Relaxed structures: In0.1875Al0.8125As0.6875P0.3125/AlAs on GaAs0.625P0.375(001)

Each layer is strained to the substrate's lattice, and an alloy is one quasirandom cell.

Bulk In0.1875Al0.8125As0.6875P0.3125, strained in its (001) plane (13 Al, 11 As, 3 In and 5 P atoms), relaxed in r2SCAN+rVV10:
32
Lattice="7.8772 0 0 0 7.8772 0 0 0 11.5573" pbc="T T T"
In 7.822 0.016 0.737
Al 3.957 3.949 0.672
Al 7.857 3.918 0.707
Al 3.999 7.862 0.703
As 1.987 3.931 2.107
As 5.887 3.946 2.138
As 2.076 0.002 2.216
P 5.798 7.873 2.234
Al 2.004 2.003 3.608
Al 5.866 1.955 3.564
Al 2.002 5.87 3.598
Al 5.874 5.925 3.557
As 7.853 5.807 4.947
As 7.858 2.068 4.967
As 3.953 1.981 5.079
As 3.965 5.896 5.061
Al 4.001 3.944 6.52
Al 7.804 3.951 6.519
Al 3.965 7.872 6.494
In 7.855 7.865 6.497
As 1.977 4.028 7.862
P 5.887 3.932 7.962
As 2.073 7.79 7.981
As 5.806 0.016 8.073
Al 5.877 2.044 9.434
Al 5.841 5.842 9.391
Al 2.047 5.876 9.436
In 2 2.003 9.471
As 7.871 5.812 10.746
P 7.767 2.066 10.836
P 4.054 1.975 10.942
P 3.959 5.895 10.858

A superlattice of the two layers (44 Al, 42 As, 4 In and 6 P atoms), relaxed in r2SCAN:
96
Lattice="7.8772 0 0 0 7.8772 0 0 0 34.6058" pbc="T T T"
Al 0.003 3.937 0.696
Al 3.938 3.935 0.665
Al 3.972 0.003 0.756
In 7.851 0.003 0.751
As 1.988 3.938 2.127
As 5.891 3.931 2.11
P 5.811 0.009 2.234
As 2.069 0.002 2.273
Al 5.872 5.918 3.539
Al 1.997 2.015 3.634
Al 5.875 1.961 3.57
Al 2.003 5.864 3.631
As 7.853 2.073 4.988
As 7.84 5.802 4.953
As 3.959 1.985 5.085
As 3.978 5.893 5.069
Al 4.005 3.944 6.528
Al 7.799 3.955 6.533
Al 3.968 7.873 6.499
In 7.852 7.861 6.508
As 1.979 4.031 7.866
P 5.885 3.931 7.971
As 2.078 7.79 7.988
As 5.802 0.017 8.086
Al 5.874 2.048 9.444
Al 5.837 5.839 9.397
Al 2.051 5.873 9.444
In 2.003 2.007 9.479
As 7.868 5.807 10.744
P 7.764 2.07 10.841
P 3.962 5.885 10.87
P 4.056 1.985 10.958
In 7.812 0.012 12.287
Al 7.853 3.919 12.268
Al 3.962 3.951 12.265
Al 4.007 7.859 12.254
As 2.076 0.001 13.739
As 1.969 3.932 13.681
As 5.906 3.953 13.731
P 5.795 7.864 13.794
Al 5.878 1.94 15.128
Al 1.989 1.979 15.149
Al 1.98 5.893 15.142
Al 5.887 5.937 15.152
As 3.94 1.978 16.604
As 7.868 1.958 16.552
As 3.932 5.897 16.602
As 7.876 5.917 16.566
Al 0.003 0.002 18.013
Al 3.941 3.938 18.042
Al 7.869 3.934 17.995
Al 3.931 7.876 18.025
As 1.964 0.001 19.462
As 1.955 3.936 19.452
As 5.918 3.938 19.461
As 5.909 7.876 19.454
Al 1.965 1.971 20.897
Al 5.91 1.966 20.895
Al 1.963 5.905 20.894
Al 5.911 5.909 20.895
As 3.938 1.97 22.331
As 7.876 1.969 22.336
As 3.937 5.906 22.33
As 7.876 5.907 22.336
Al 0 0 23.771
Al 3.939 3.938 23.772
Al 7.876 3.938 23.774
Al 3.938 7.876 23.769
As 1.968 0 25.207
As 5.909 0 25.208
As 1.969 3.938 25.211
As 5.908 3.938 25.212
Al 1.967 1.967 26.646
Al 5.911 1.967 26.648
Al 1.967 5.91 26.646
Al 5.912 5.909 26.647
As 0.002 1.97 28.092
As 3.939 1.962 28.078
As 0.002 5.906 28.091
As 3.939 5.915 28.076
Al 0.001 -0.001 29.529
Al 0.005 3.939 29.535
Al 3.937 3.939 29.498
Al 3.941 7.876 29.525
As 5.889 3.939 30.946
As 1.992 3.94 30.958
As 1.973 7.876 30.966
As 5.908 7.876 30.968
Al 1.992 1.97 32.399
Al 5.891 1.979 32.393
Al 1.992 5.907 32.404
Al 5.891 5.898 32.396
As 0.001 2.053 33.783
As 0 5.825 33.789
As 3.944 1.945 33.868
As 3.945 5.932 33.874
